Relaxed crystal structures

GaRuO4 (I-4m2), relaxed in r2SCAN:
{"group": "I-4m2", "cell": {"a": 3.809, "c": 9.569}, "sites": [["Ga", "2a", 0, 0, 0], ["Ru", "2c", 0, 0.5, 0.25], ["O", "4e", 0, 0, 0.2097], ["O", "4f", 0, 0.5, 0.0483]]}

GaRuO4 (Pnc2), relaxed in r2SCAN:
{"group": "Pnc2", "cell": {"a": 5.002, "b": 4.398, "c": 5.534}, "sites": [["Ru", "2a", 0, 0, 0.15], ["Ga", "2b", 0.5, 0, 0.8442], ["O", "4c", 0.1657, 0.2612, 0.3901], ["O", "4c", 0.3273, 0.7255, 0.6201]]}

GaRuO4 (P-421m), relaxed in r2SCAN:
{"group": "P-42_1m", "cell": {"a": 4.543, "c": 5.995}, "sites": [["Ru", "2c", 0, 0.5, 0.1276], ["Ga", "2c", 0, 0.5, 0.6218], ["O", "4e", 0.3043, 0.8043, 0.1203], ["O", "4e", 0.3049, 0.8049, 0.6305]]}

GaRuO4 (P21212), relaxed in r2SCAN:
{"group": "P2_12_12", "cell": {"a": 4.927, "b": 4.448, "c": 5.56}, "sites": [["Ru", "2a", 0, 0, 0.8953], ["Ga", "2b", 0, 0.5, 0.4242], ["O", "4c", 0.1711, 0.2666, 0.1289], ["O", "4c", 0.3244, 0.7278, 0.3597]]}

GaSbO4 (P21212), no spin, relaxed in r2SCAN:
{"group": "P2_12_12", "cell": {"a": 4.994, "b": 4.552, "c": 5.594}, "sites": [["Sb", "2a", 0, 0, 0.8971], ["Ga", "2b", 0, 0.5, 0.43], ["O", "4c", 0.1682, 0.2618, 0.1366], ["O", "4c", 0.3232, 0.726, 0.3611]]}

GaSbO4 (Pnc2), no spin, relaxed in r2SCAN:
{"group": "Pnc2", "cell": {"a": 4.993, "b": 4.552, "c": 5.588}, "sites": [["Sb", "2a", 0, 0, 0.15], ["Ga", "2b", 0.5, 0, 0.8257], ["O", "4c", 0.1719, 0.2676, 0.3807], ["O", "4c", 0.3268, 0.7297, 0.6029]]}

GaSbO4 (I41md), no spin, relaxed in r2SCAN:
{"group": "I4_1md", "cell": {"a": 6.509, "c": 6.091}, "sites": [["Sb", "4a", 0, 0, 0.003], ["Ga", "4a", 0, 0, 0.4888], ["O", "8b", 0, 0.3083, -0.003], ["O", "8b", 0, 0.3024, 0.4944]]}

GaRuO4 (P21212), relaxed in HSE06:
{"group": "P2_12_12", "cell": {"a": 4.909, "b": 4.455, "c": 5.539}, "sites": [["Ru", "2a", 0, 0, 0.8947], ["Ga", "2b", 0, 0.5, 0.4242], ["O", "4c", 0.1737, 0.2661, 0.1282], ["O", "4c", 0.3261, 0.7249, 0.3587]]}

GaRuO4 (I41md), relaxed in HSE06:
{"group": "I4_1md", "cell": {"a": 6.415, "c": 5.977}, "sites": [["Ru", "4a", 0, 0, 0.003], ["Ga", "4a", 0, 0, 0.4929], ["O", "8b", 0, 0.3061, 0.0011], ["O", "8b", 0, 0.3047, 0.4874]]}
